Relaxed point defects in Ni3GeGa2 (P6/mmm)

Each is one defect in a periodic cell, named by the atoms that it adds and removes. Nearby atoms may have rearranged, and its site needn't be the most stable one. Unless it was free, the lattice is the bulk crystal's, which may come from another functional.

One interstitial C atom (CGa6Ge3Ni9), relaxed in r2SCAN with the lattice free:
19
Lattice="-7.4216 -4.2849 0 14.8147 0.0493 -0.0409 19.7415 0.0856 3.9694" pbc="T T T"
Ni 8.634 -2.134 -0.015
Ni 11.081 -2.071 0.002
Ni 12.359 0.017 -0.015
Ni -1.318 -2.25 0.066
Ni 2.593 0.007 0.066
Ge 4.987 -0.086 0.414
Ga 4.752 -2.887 1.973
Ga 9.831 -2.817 1.985
Ga 14.839 -2.75 1.971
Ga 12.352 -1.361 1.985
Ga 17.212 -1.38 1.971
Ga 7.531 -1.283 1.973
C 20.298 -0.896 2.193
Ge 12.284 -4.154 3.82
Ni 19.823 -4.172 3.905
Ni 23.373 -2.123 3.905
Ni 25.906 -2.04 3.861
Ni 20.901 -1.94 3.939
Ge 29.615 0.106 3.868
